Relaxed structures from a DFT study of HfI4 adsorbed on β-Si3N4(0001) with 6.0 F and 6.0 NH per nm²

They can include metastable forms and reference structures, such as a clean host or a free molecule. Learned potentials proposed many of the starting structures, and made any amorphous part.

A slab (F9H27HfI4N60Si45), relaxed in r2SCAN+rVV10 with the first 60 atoms held:
146
Lattice="13.1581 0 0 -6.5791 11.3953 0 0 0 29" pbc="T T F"
H 10.907 0.976 5
H 6.859 1.361 5
H 1.971 1.461 5
H 4.328 4.775 5
H 0.28 5.159 5
H 8.55 5.26 5
H -2.251 8.573 5
H 6.859 8.957 5
H 1.971 9.058 5
H 4.546 1.866 5.36
H -0.657 2.727 5.36
H 9.268 3.005 5.359
H -2.033 5.664 5.36
H 5.922 6.525 5.36
H 2.689 6.803 5.359
H 4.546 9.463 5.36
H -0.657 10.323 5.36
H -3.89 10.602 5.359
N 8.772 0 6.197
Si 10.487 0.212 6.197
Si 7.731 1.379 6.197
Si 1.52 2.207 6.197
N -0.203 2.392 6.197
N 4.609 2.426 6.197
N 8.752 2.779 6.197
N 2.193 3.798 6.197
Si 3.908 4.011 6.197
Si 1.152 5.177 6.197
Si 8.099 6.006 6.197
N -1.97 6.225 6.197
N 6.376 6.191 6.197
N 2.173 6.577 6.197
N -4.386 7.597 6.197
Si -2.672 7.809 6.197
Si 7.731 8.975 6.197
Si 1.52 9.804 6.197
N -0.203 9.989 6.197
N 4.609 10.023 6.197
N -4.406 10.375 6.197
N 4.386 0 7.649
N 10.985 1.02 7.649
N 1.97 1.372 7.649
N 6.782 1.406 7.649
Si 5.059 1.591 7.649
Si -1.152 2.42 7.649
Si 9.251 3.586 7.649
N -2.193 3.799 7.649
N 4.406 4.818 7.649
N 0.203 5.205 7.649
N 8.549 5.171 7.649
Si -1.52 5.389 7.649
Si 5.427 6.218 7.649
Si 2.672 7.384 7.649
N 4.386 7.597 7.649
N -2.173 8.617 7.649
N 1.97 8.969 7.649
N 6.782 9.003 7.649
Si 5.059 9.188 7.649
Si -1.152 10.017 7.649
Si -3.908 11.183 7.649
N 8.773 0 9.105
Si 10.489 0.202 9.093
Si 7.739 1.385 9.091
Si 1.509 2.211 9.093
N -0.219 2.387 9.105
N 4.62 2.416 9.104
N 8.755 2.795 9.104
N 2.192 3.799 9.104
Si 3.908 4 9.092
Si 1.159 5.184 9.093
Si 8.089 6.009 9.092
N -1.958 6.214 9.104
N 6.361 6.184 9.104
N 2.176 6.592 9.104
N -4.386 7.597 9.105
Si -2.67 7.799 9.092
Si 7.739 8.982 9.093
Si 1.51 9.808 9.092
N -0.218 9.983 9.104
N 4.622 10.013 9.105
N -4.404 10.391 9.104
N 10.949 1.029 10.537
N 1.994 1.399 10.537
N 6.792 1.37 10.533
N 4.369 4.827 10.536
N 0.213 5.17 10.537
N 8.576 5.198 10.537
N -2.211 8.627 10.534
N 1.997 8.995 10.536
N 6.793 8.967 10.537
Si 5.076 1.589 10.57
Si -1.162 2.407 10.572
Si 9.243 3.601 10.572
Si -1.504 5.389 10.572
Si 5.417 6.203 10.571
Si 2.665 7.4 10.571
Si 5.076 9.185 10.571
Si -1.162 10.003 10.57
Si -3.915 11.199 10.571
N 4.386 0 10.673
N -2.194 3.799 10.676
N 4.387 7.596 10.673
N -0.141 2.353 11.947
N 4.613 2.502 11.945
N 8.682 2.742 11.944
N 6.44 6.145 11.945
N -1.966 6.304 11.946
N 2.107 6.543 11.946
N -0.139 9.948 11.943
N 4.611 10.096 11.945
N -4.472 10.341 11.945
Si 10.465 0.23 11.981
Si 7.723 1.347 11.978
Si 1.546 2.218 11.982
Si 3.884 4.029 11.981
Si 1.147 5.149 11.982
Si 8.126 6.018 11.979
Si -2.695 7.832 11.98
Si 7.725 8.949 11.983
Si 1.548 9.814 11.981
N 8.773 0 12.137
N 2.192 3.799 12.134
N -4.387 7.597 12.141
H 4.643 1.981 12.812
H -0.607 2.598 12.813
H 9.132 3.009 12.813
H -1.946 5.784 12.816
H 5.977 6.371 12.819
H 2.551 6.824 12.812
H 4.642 9.575 12.812
H -0.604 10.194 12.808
H -4.031 10.624 12.811
F 6.747 1.309 13.239
F -2.237 8.698 13.239
F 10.93 1.068 13.255
F 2.048 1.398 13.254
F 4.343 4.874 13.254
F 0.189 5.126 13.256
F 8.635 5.188 13.251
F 6.763 8.934 13.254
F 2.046 8.995 13.256
I 8.777 2.553 15.827
I -2.194 6.348 15.836
I 6.513 6.394 15.878
Hf 8.735 5.103 16.608
I 8.754 5.083 19.264

A slab (F9H27HfI4N60Si45), relaxed in r2SCAN+rVV10 with the first 60 atoms held:
146
Lattice="13.1581 0 0 -6.5791 11.3953 0 0 0 29" pbc="T T F"
H 10.907 0.976 5
H 6.859 1.361 5
H 1.971 1.461 5
H 4.328 4.775 5
H 0.28 5.159 5
H 8.55 5.26 5
H -2.251 8.573 5
H 6.859 8.957 5
H 1.971 9.058 5
H 4.546 1.866 5.36
H -0.657 2.727 5.36
H 9.268 3.005 5.359
H -2.033 5.664 5.36
H 5.922 6.525 5.36
H 2.689 6.803 5.359
H 4.546 9.463 5.36
H -0.657 10.323 5.36
H -3.89 10.602 5.359
N 8.772 0 6.197
Si 10.487 0.212 6.197
Si 7.731 1.379 6.197
Si 1.52 2.207 6.197
N -0.203 2.392 6.197
N 4.609 2.426 6.197
N 8.752 2.779 6.197
N 2.193 3.798 6.197
Si 3.908 4.011 6.197
Si 1.152 5.177 6.197
Si 8.099 6.006 6.197
N -1.97 6.225 6.197
N 6.376 6.191 6.197
N 2.173 6.577 6.197
N -4.386 7.597 6.197
Si -2.672 7.809 6.197
Si 7.731 8.975 6.197
Si 1.52 9.804 6.197
N -0.203 9.989 6.197
N 4.609 10.023 6.197
N -4.406 10.375 6.197
N 4.386 0 7.649
N 10.985 1.02 7.649
N 1.97 1.372 7.649
N 6.782 1.406 7.649
Si 5.059 1.591 7.649
Si -1.152 2.42 7.649
Si 9.251 3.586 7.649
N -2.193 3.799 7.649
N 4.406 4.818 7.649
N 0.203 5.205 7.649
N 8.549 5.171 7.649
Si -1.52 5.389 7.649
Si 5.427 6.218 7.649
Si 2.672 7.384 7.649
N 4.386 7.597 7.649
N -2.173 8.617 7.649
N 1.97 8.969 7.649
N 6.782 9.003 7.649
Si 5.059 9.188 7.649
Si -1.152 10.017 7.649
Si -3.908 11.183 7.649
N 8.772 0 9.104
Si 10.488 0.202 9.092
Si 7.739 1.385 9.091
Si 1.51 2.211 9.092
N -0.219 2.388 9.104
N 4.621 2.416 9.104
N 8.755 2.794 9.104
N 2.193 3.798 9.103
Si 3.909 4 9.092
Si 1.16 5.184 9.092
Si 8.089 6.01 9.092
N -1.958 6.215 9.104
N 6.361 6.185 9.105
N 2.177 6.592 9.105
N -4.386 7.597 9.104
Si -2.669 7.8 9.093
Si 7.739 8.983 9.093
Si 1.509 9.807 9.093
N -0.219 9.984 9.105
N 4.621 10.012 9.105
N -4.402 10.391 9.105
N 10.949 1.028 10.535
N 1.993 1.398 10.535
N 6.793 1.374 10.534
N 4.372 4.825 10.535
N 0.213 5.17 10.536
N 8.574 5.197 10.536
N -2.207 8.626 10.537
N 1.993 8.994 10.537
N 6.794 8.968 10.537
Si 5.076 1.59 10.572
Si -1.165 2.407 10.569
Si 9.243 3.602 10.57
Si -1.503 5.387 10.569
Si 5.418 6.203 10.572
Si 2.664 7.4 10.572
Si 5.077 9.185 10.572
Si -1.162 10.004 10.572
Si -3.914 11.199 10.572
N 4.386 0.001 10.675
N 10.963 3.799 10.671
N 4.386 7.596 10.675
N -0.145 2.355 11.943
N 4.61 2.5 11.949
N 8.687 2.745 11.945
N 6.439 6.148 11.947
N -1.968 6.297 11.944
N 2.106 6.542 11.946
N -0.141 9.954 11.948
N 4.615 10.097 11.946
N -4.469 10.341 11.948
Si 10.466 0.23 11.981
Si 7.73 1.349 11.976
Si 1.54 2.218 11.977
Si 3.882 4.028 11.978
Si 1.146 5.149 11.981
Si 8.127 6.017 11.98
Si -2.692 7.826 11.981
Si 7.728 8.949 11.983
Si 1.546 9.815 11.982
N 8.775 -0.001 12.13
N 2.19 3.797 12.128
N -4.385 7.597 12.133
H 4.602 1.957 12.806
H -0.611 2.587 12.812
H 9.134 3.021 12.81
H -1.944 5.773 12.81
H 5.974 6.39 12.814
H 2.553 6.82 12.811
H 4.64 9.574 12.813
H -0.601 10.232 12.807
H -4.025 10.625 12.814
F 6.77 1.317 13.246
F 4.332 4.888 13.244
F 10.923 1.075 13.253
F 2.03 1.396 13.25
F 0.188 5.124 13.256
F 8.633 5.199 13.254
F -2.23 8.659 13.259
F 6.768 8.922 13.256
F 2.049 8.996 13.255
I -2.182 11.374 15.465
I 6.575 3.74 15.832
I 2.251 3.711 16.118
Hf 4.47 2.36 16.685
I 4.648 1.982 19.312
